Relaxed structures from a DFT study of Fe on Mo's site at the top of the slip by 1/2[11-1] on (112) in Mo (Im-3m)

They can include metastable forms and reference structures, such as a clean host or a free molecule. Learned potentials proposed many of the starting structures, and made any amorphous part.

A guest at one site (FeMo101, net moment 3.2 μB), relaxed in r2SCAN with the slip held:
102
Lattice="0 -8.9119 0 8.1861 4.4559 0 0.6458 -2.228 22.0509" pbc="T T T"
Fe 0.91 -6.683 0.543
Mo 3.641 -6.684 0.545
Mo 0.909 -2.228 0.544
Mo 3.636 -2.228 0.544
Mo 6.365 -2.228 0.544
Mo 6.369 2.228 0.546
Mo 1.815 -4.453 1.828
Mo 4.541 -4.456 1.83
Mo 7.287 -4.432 1.816
Mo 1.815 -0.003 1.828
Mo 4.541 0 1.83
Mo 7.288 -0.024 1.817
Mo 2.711 -6.684 3.089
Mo 2.732 -2.228 3.117
Mo 5.456 -2.228 3.113
Mo 8.189 -2.228 3.115
Mo 5.471 2.228 3.108
Mo 8.186 2.228 3.114
Mo 0.909 -8.913 4.401
Mo 0.91 -4.455 4.401
Mo 3.639 -4.459 4.401
Mo 6.366 -4.457 4.401
Mo 3.639 0.003 4.401
Mo 6.366 0.002 4.4
Mo 1.821 -6.684 5.688
Mo 4.543 -6.684 5.68
Mo 1.82 -2.228 5.686
Mo 4.55 -2.228 5.686
Mo 7.276 -2.228 5.689
Mo 7.277 2.228 5.688
Mo 2.729 -4.457 6.959
Mo 5.458 -4.455 6.959
Mo 8.186 -4.455 6.959
Mo 2.729 0.001 6.96
Mo 5.458 0 6.96
Mo 8.186 -0.001 6.958
Mo 0.91 -6.684 8.248
Mo 3.641 -6.683 8.249
Mo 0.909 -2.228 8.249
Mo 3.637 -2.228 8.249
Mo 6.367 2.227 8.247
Mo 6.366 -2.228 8.251
Mo 1.819 -8.911 9.53
Mo 1.819 -4.456 9.531
Mo 4.547 -4.456 9.531
Mo 7.276 -4.456 9.533
Mo 4.549 -0.001 9.533
Mo 7.276 0.001 9.532
Mo 1.554 -6.684 11.037
Mo 4.282 -6.682 11.037
Mo 1.557 -2.228 11.036
Mo 4.285 -2.229 11.035
Mo 7.012 -2.227 11.037
Mo 7.014 2.226 11.037
Mo 2.465 -8.912 12.317
Mo 2.464 -4.455 12.319
Mo 5.194 -4.456 12.318
Mo 7.923 -4.456 12.318
Mo 5.192 -0.001 12.32
Mo 7.923 0 12.319
Mo 0.646 -6.684 13.609
Mo 3.374 -6.683 13.607
Mo 6.103 -6.684 13.607
Mo 0.645 -2.227 13.609
Mo 3.375 -2.229 13.607
Mo 6.103 -2.228 13.607
Mo 1.556 -8.912 14.881
Mo 1.555 -4.456 14.881
Mo 4.285 -4.456 14.882
Mo 7.011 -4.456 14.881
Mo 4.284 0 14.879
Mo 7.012 0 14.88
Mo 2.466 -6.684 16.169
Mo 5.193 -6.684 16.168
Mo 2.465 -2.228 16.169
Mo 5.193 -2.228 16.169
Mo 7.922 -2.229 16.168
Mo 7.923 2.229 16.168
Mo 0.644 -8.912 17.456
Mo 3.374 -8.912 17.456
Mo 0.645 -4.456 17.459
Mo 3.374 -4.456 17.457
Mo 6.108 -4.456 17.465
Mo 6.102 0 17.459
Mo 1.556 -6.683 18.745
Mo 4.285 -6.683 18.744
Mo 7.012 -6.681 18.745
Mo 1.555 -2.229 18.745
Mo 4.285 -2.229 18.745
Mo 7.012 -2.231 18.744
Mo 2.463 -8.912 20.027
Mo 2.466 -4.455 20.03
Mo 5.181 -4.456 20.038
Mo 5.194 0 20.031
Mo 7.918 0 20.028
Mo 7.939 -4.456 20.056
Mo 0.651 -6.68 21.313
Mo 3.364 -6.708 21.326
Mo 6.109 -6.684 21.312
Mo 0.651 -2.231 21.313
Mo 3.363 -2.204 21.326
Mo 6.109 -2.228 21.313

A guest at one site (FeMo101, net moment 2.8 μB), relaxed in r2SCAN with the slip held:
102
Lattice="0 -8.9119 0 8.1861 4.4559 0 0.6458 -2.228 22.0509" pbc="T T T"
Mo 0.91 -6.684 0.55
Mo 3.638 -6.684 0.548
Mo 0.909 -2.228 0.549
Mo 3.638 -2.228 0.549
Mo 6.366 -2.228 0.548
Mo 6.369 2.229 0.549
Mo 1.82 -4.456 1.838
Mo 4.55 -4.456 1.839
Mo 7.275 -4.456 1.838
Mo 1.819 0 1.839
Mo 4.547 0 1.836
Mo 7.276 0 1.839
Mo 2.729 -6.683 3.128
Mo 2.73 -2.229 3.128
Mo 5.457 -2.227 3.129
Mo 8.186 -2.227 3.127
Mo 5.457 2.227 3.13
Mo 8.186 2.228 3.128
Mo 0.906 -8.912 4.414
Mo 0.911 -4.456 4.422
Mo 3.64 -4.456 4.418
Mo 6.369 -4.456 4.423
Mo 3.637 0 4.414
Mo 6.367 0 4.418
Mo 1.82 -6.68 5.706
Mo 4.548 -6.683 5.705
Mo 1.819 -2.232 5.705
Mo 4.548 -2.228 5.707
Mo 7.277 -2.228 5.708
Mo 7.276 2.227 5.708
Mo 2.732 -4.456 6.987
Mo 5.453 -4.456 6.99
Mo 8.201 -4.456 6.984
Mo 2.724 0 6.972
Mo 5.449 0 6.979
Mo 8.185 0 6.977
Mo 0.917 -6.679 8.277
Mo 3.622 -6.707 8.284
Mo 0.92 -2.232 8.276
Mo 3.621 -2.205 8.283
Mo 6.375 -2.223 8.262
Mo 6.375 2.222 8.26
Fe 1.794 -8.911 9.466
Mo 4.576 -4.455 9.548
Mo 7.324 -4.459 9.538
Mo 4.517 0.003 9.535
Mo 7.234 0 9.544
Mo 1.841 -4.458 9.56
Mo 1.551 -6.774 10.977
Mo 4.292 -6.66 11.047
Mo 4.291 -2.25 11.045
Mo 7.014 -2.255 11.026
Mo 1.542 -2.139 10.974
Mo 7.014 2.255 11.029
Mo 2.462 -8.912 12.251
Mo 2.459 -4.456 12.307
Mo 5.19 -4.455 12.328
Mo 7.905 -4.456 12.341
Mo 5.191 -0.001 12.297
Mo 7.954 0 12.286
Mo 0.65 -6.687 13.583
Mo 3.37 -6.689 13.59
Mo 6.104 -6.693 13.604
Mo 0.649 -2.225 13.583
Mo 3.369 -2.223 13.59
Mo 6.105 -2.219 13.603
Mo 1.556 -8.912 14.866
Mo 1.558 -4.456 14.861
Mo 4.283 -4.456 14.869
Mo 7.012 -4.456 14.876
Mo 4.277 0 14.857
Mo 7.017 0 14.86
Mo 2.463 -6.683 16.152
Mo 5.192 -6.686 16.155
Mo 2.464 -2.229 16.152
Mo 5.193 -2.226 16.154
Mo 7.924 -2.226 16.157
Mo 7.925 2.226 16.158
Mo 0.647 -8.912 17.445
Mo 3.375 -8.912 17.446
Mo 0.646 -4.456 17.443
Mo 3.374 -4.456 17.444
Mo 6.102 -4.456 17.448
Mo 6.103 0 17.443
Mo 1.555 -6.684 18.735
Mo 4.284 -6.685 18.735
Mo 7.013 -6.684 18.736
Mo 1.555 -2.228 18.736
Mo 4.285 -2.227 18.736
Mo 7.013 -2.228 18.736
Mo 2.465 -8.911 20.024
Mo 2.464 -4.456 20.024
Mo 5.193 -4.457 20.023
Mo 7.923 -4.456 20.026
Mo 5.195 0 20.025
Mo 7.922 0 20.024
Mo 0.646 -6.684 21.311
Mo 3.374 -6.684 21.311
Mo 6.102 -6.684 21.311
Mo 0.647 -2.228 21.312
Mo 3.374 -2.228 21.311
Mo 6.103 -2.228 21.313

A guest at one site (FeMo101, net moment 2.8 μB), relaxed in r2SCAN with the slip held:
102
Lattice="0 -8.9119 0 8.1861 4.4559 0 0.6458 -2.228 22.0509" pbc="T T T"
Mo 3.639 -6.684 0.546
Mo 0.909 -2.228 0.549
Mo 3.639 -2.228 0.549
Mo 6.365 -2.228 0.547
Mo 6.368 2.228 0.55
Mo 0.91 -6.684 0.551
Mo 1.82 -4.456 1.837
Mo 4.547 -4.457 1.837
Mo 7.277 -4.455 1.837
Mo 1.82 0 1.838
Mo 4.547 0.001 1.837
Mo 7.276 0 1.836
Mo 2.726 -6.684 3.128
Mo 2.729 -2.228 3.126
Mo 5.463 -2.228 3.132
Mo 8.183 -2.228 3.12
Mo 5.456 2.228 3.127
Mo 8.188 2.228 3.129
Mo 0.908 -8.914 4.414
Mo 0.908 -4.454 4.414
Mo 3.64 -4.453 4.411
Mo 6.368 -4.453 4.415
Mo 3.64 -0.004 4.412
Mo 6.366 -0.002 4.415
Mo 1.821 -6.684 5.687
Mo 4.548 -6.684 5.7
Mo 1.817 -2.228 5.705
Mo 4.538 -2.228 5.706
Mo 7.296 -2.228 5.724
Mo 7.266 2.228 5.699
Mo 2.721 -4.477 6.973
Mo 5.46 -4.454 6.97
Mo 8.192 -4.452 6.98
Mo 2.72 0.022 6.972
Mo 5.46 -0.001 6.97
Mo 8.192 -0.005 6.978
Mo 6.37 -2.228 8.249
Fe 0.911 -6.684 8.251
Mo 3.623 -6.684 8.256
Mo 0.916 -2.228 8.261
Mo 3.635 -2.228 8.264
Mo 6.376 2.227 8.26
Mo 1.835 -8.897 9.53
Mo 1.83 -4.47 9.527
Mo 4.529 -4.451 9.536
Mo 7.283 -4.417 9.512
Mo 4.528 -0.005 9.535
Mo 7.281 -0.039 9.516
Mo 1.567 -6.682 10.98
Mo 4.288 -6.685 11.032
Mo 1.542 -2.228 11.038
Mo 4.282 -2.228 11.039
Mo 6.998 -2.23 11.045
Mo 7.027 2.23 11.014
Mo 2.46 -8.907 12.3
Mo 2.461 -4.462 12.3
Mo 5.194 -4.461 12.319
Mo 7.925 -4.453 12.311
Mo 5.197 0.005 12.319
Mo 7.925 -0.002 12.311
Mo 0.648 -6.684 13.595
Mo 3.37 -6.685 13.591
Mo 6.107 -6.683 13.595
Mo 0.647 -2.229 13.598
Mo 3.373 -2.228 13.601
Mo 6.102 -2.227 13.604
Mo 1.555 -8.91 14.87
Mo 1.554 -4.457 14.87
Mo 4.283 -4.457 14.871
Mo 7.014 -4.457 14.873
Mo 4.283 0.001 14.87
Mo 7.014 -0.001 14.875
Mo 2.465 -6.683 16.158
Mo 5.193 -6.684 16.158
Mo 2.465 -2.227 16.158
Mo 5.193 -2.229 16.16
Mo 7.924 -2.228 16.158
Mo 7.922 2.228 16.159
Mo 0.646 -8.912 17.448
Mo 3.375 -8.912 17.45
Mo 0.646 -4.456 17.449
Mo 3.374 -4.457 17.449
Mo 6.103 -4.456 17.449
Mo 6.103 0 17.449
Mo 1.555 -6.684 18.737
Mo 4.285 -6.684 18.738
Mo 7.012 -6.684 18.738
Mo 1.555 -2.228 18.736
Mo 4.285 -2.228 18.737
Mo 7.013 -2.227 18.739
Mo 2.465 -8.912 20.024
Mo 2.465 -4.456 20.025
Mo 5.193 -4.456 20.025
Mo 7.924 -4.456 20.027
Mo 5.193 0 20.028
Mo 7.923 0 20.026
Mo 0.646 -6.684 21.313
Mo 3.374 -6.684 21.312
Mo 6.105 -6.683 21.312
Mo 0.646 -2.227 21.313
Mo 3.373 -2.229 21.311
Mo 6.103 -2.228 21.311

A guest at one site (FeMo101, net moment 2.9 μB), relaxed in r2SCAN with the slip held:
102
Lattice="0 -8.9119 0 8.1861 4.4559 0 0.6458 -2.228 22.0509" pbc="T T T"
Mo 0.909 -2.228 0.55
Mo 6.366 -2.228 0.55
Mo 6.367 2.228 0.55
Mo 0.91 -6.684 0.55
Mo 3.639 -6.684 0.552
Mo 3.638 -2.228 0.551
Mo 1.818 -4.456 1.84
Mo 4.548 -4.457 1.837
Mo 7.281 -4.456 1.845
Mo 1.818 0 1.836
Mo 4.547 0 1.835
Mo 7.274 0 1.839
Mo 2.729 -6.684 3.126
Mo 2.729 -2.228 3.126
Mo 5.458 -2.229 3.125
Mo 8.185 -2.23 3.125
Mo 5.458 2.229 3.125
Mo 8.185 2.231 3.125
Mo 0.924 -8.912 4.437
Mo 0.906 -4.456 4.409
Mo 3.64 -4.456 4.413
Mo 6.354 -4.456 4.419
Mo 3.637 0 4.411
Mo 6.369 0 4.414
Mo 1.823 -6.68 5.697
Mo 4.539 -6.707 5.708
Mo 1.825 -2.23 5.697
Mo 4.538 -2.206 5.708
Mo 7.281 -2.23 5.697
Mo 7.28 2.229 5.696
Mo 2.733 -4.456 6.969
Mo 5.453 -4.456 6.972
Mo 8.181 -4.456 6.959
Fe 2.723 0 6.955
Mo 5.459 0 6.966
Mo 8.194 0 6.972
Mo 0.921 -6.704 8.233
Mo 0.919 -2.207 8.232
Mo 3.631 -6.691 8.251
Mo 3.633 -2.221 8.252
Mo 6.362 -2.226 8.255
Mo 6.363 2.225 8.255
Mo 1.807 -8.913 9.508
Mo 1.843 -4.455 9.532
Mo 4.563 -4.457 9.539
Mo 7.286 -4.454 9.533
Mo 4.501 -0.001 9.492
Mo 7.289 0.001 9.529
Mo 1.552 -6.699 11.023
Mo 4.292 -6.69 11.027
Mo 1.554 -2.214 11.023
Mo 4.29 -2.223 11.027
Mo 7.009 -2.232 11.035
Mo 7.006 2.235 11.036
Mo 2.462 -8.912 12.309
Mo 2.467 -4.457 12.306
Mo 5.192 -4.455 12.321
Mo 7.922 -4.456 12.32
Mo 5.191 0.001 12.304
Mo 7.927 -0.001 12.308
Mo 0.646 -6.683 13.601
Mo 3.374 -6.685 13.597
Mo 6.103 -6.686 13.603
Mo 0.646 -2.229 13.6
Mo 3.374 -2.226 13.598
Mo 6.103 -2.226 13.603
Mo 1.556 -8.912 14.874
Mo 1.557 -4.456 14.872
Mo 4.285 -4.456 14.874
Mo 7.012 -4.456 14.875
Mo 4.283 0 14.874
Mo 7.012 0 14.871
Mo 2.464 -6.683 16.161
Mo 5.193 -6.684 16.161
Mo 2.465 -2.229 16.161
Mo 5.193 -2.227 16.161
Mo 7.923 -2.228 16.162
Mo 7.923 2.228 16.162
Mo 0.646 -4.456 17.449
Mo 3.374 -4.456 17.45
Mo 0.646 -8.912 17.451
Mo 3.375 -8.911 17.451
Mo 6.103 -4.456 17.451
Mo 6.104 0 17.45
Mo 1.555 -6.684 18.739
Mo 4.284 -6.684 18.74
Mo 7.013 -6.684 18.739
Mo 1.556 -2.228 18.74
Mo 4.284 -2.228 18.739
Mo 7.012 -2.227 18.74
Mo 2.465 -8.913 20.029
Mo 2.465 -4.455 20.027
Mo 5.193 -4.457 20.027
Mo 7.923 -4.456 20.028
Mo 5.193 0.001 20.027
Mo 7.923 0.001 20.027
Mo 0.646 -6.683 21.315
Mo 3.374 -6.684 21.315
Mo 6.103 -6.684 21.315
Mo 0.645 -2.228 21.314
Mo 3.374 -2.228 21.316
Mo 6.104 -2.228 21.314

A guest at one site (FeMo101, net moment 3.1 μB), relaxed in r2SCAN with the slip held:
102
Lattice="0 -8.9119 0 8.1861 4.4559 0 0.6458 -2.228 22.0509" pbc="T T T"
Mo 0.905 -6.687 0.542
Mo 3.632 -6.684 0.543
Mo 0.905 -2.225 0.541
Mo 3.632 -2.228 0.544
Mo 6.378 -2.204 0.529
Mo 6.378 2.204 0.529
Mo 1.802 -4.456 1.801
Mo 4.561 -4.456 1.82
Mo 7.276 -4.456 1.827
Mo 1.823 0 1.829
Mo 4.547 0 1.826
Mo 7.279 -0.001 1.826
Mo 2.73 -6.681 3.113
Mo 2.73 -2.231 3.113
Mo 5.457 -2.23 3.114
Mo 8.185 -2.229 3.113
Mo 5.457 2.229 3.113
Mo 8.186 2.229 3.113
Mo 0.911 -8.912 4.399
Mo 0.91 -4.456 4.402
Mo 3.634 -4.455 4.393
Mo 6.367 -4.456 4.402
Mo 3.64 0 4.4
Mo 6.368 0.001 4.403
Mo 1.819 -6.683 5.688
Mo 4.548 -6.684 5.689
Mo 1.819 -2.229 5.689
Mo 4.548 -2.227 5.689
Mo 7.276 -2.228 5.688
Mo 7.276 2.228 5.687
Mo 2.73 -4.457 6.96
Mo 5.457 -4.456 6.959
Mo 8.186 -4.456 6.961
Mo 2.729 0 6.961
Mo 5.457 0 6.962
Mo 8.185 0 6.96
Mo 0.909 -6.684 8.249
Mo 0.911 -2.229 8.25
Mo 3.639 -6.683 8.251
Mo 3.637 -2.229 8.251
Mo 6.367 -2.229 8.253
Mo 6.367 2.23 8.252
Mo 1.82 -8.911 9.532
Mo 1.818 -4.456 9.532
Mo 4.546 -4.456 9.533
Mo 7.277 -4.458 9.533
Mo 4.549 0 9.531
Mo 7.277 0.001 9.533
Mo 1.554 -6.685 11.037
Mo 4.283 -6.684 11.039
Mo 1.555 -2.226 11.038
Mo 4.286 -2.228 11.037
Mo 7.014 -2.228 11.038
Mo 7.012 2.227 11.039
Mo 2.465 -8.913 12.318
Mo 2.465 -4.455 12.317
Mo 5.195 -4.455 12.319
Mo 7.921 -4.455 12.321
Mo 5.193 -0.001 12.319
Mo 7.923 0 12.321
Mo 0.647 -6.684 13.61
Mo 3.374 -6.684 13.608
Mo 6.103 -6.684 13.61
Mo 0.645 -2.228 13.61
Mo 3.375 -2.228 13.611
Mo 6.102 -2.227 13.611
Mo 1.556 -8.912 14.883
Mo 1.556 -4.455 14.883
Mo 4.284 -4.457 14.882
Mo 7.013 -4.455 14.882
Mo 4.284 0 14.882
Mo 7.013 -0.001 14.882
Mo 2.464 -6.685 16.168
Mo 5.192 -6.684 16.171
Mo 2.465 -2.228 16.169
Mo 5.198 -2.228 16.177
Mo 7.921 -2.228 16.168
Mo 7.921 2.229 16.171
Mo 0.646 -8.913 17.458
Mo 3.375 -8.913 17.457
Mo 0.647 -4.455 17.458
Mo 3.375 -4.454 17.457
Mo 6.102 -4.453 17.457
Mo 6.102 -0.003 17.457
Mo 1.553 -6.683 18.744
Mo 4.285 -6.684 18.744
Mo 7.009 -6.684 18.741
Mo 1.556 -2.228 18.743
Mo 4.271 -2.228 18.75
Mo 7.03 -2.228 18.77
Mo 2.454 -8.888 20.041
Mo 2.454 -4.48 20.041
Mo 5.2 -4.456 20.026
Mo 7.927 -4.459 20.029
Mo 5.2 0 20.027
Mo 7.927 0.004 20.029
Fe 0.646 -6.684 21.311
Mo 3.377 -6.684 21.311
Mo 6.104 -6.684 21.312
Mo 0.646 -2.228 21.311
Mo 3.374 -2.228 21.309
Mo 6.101 -2.228 21.31
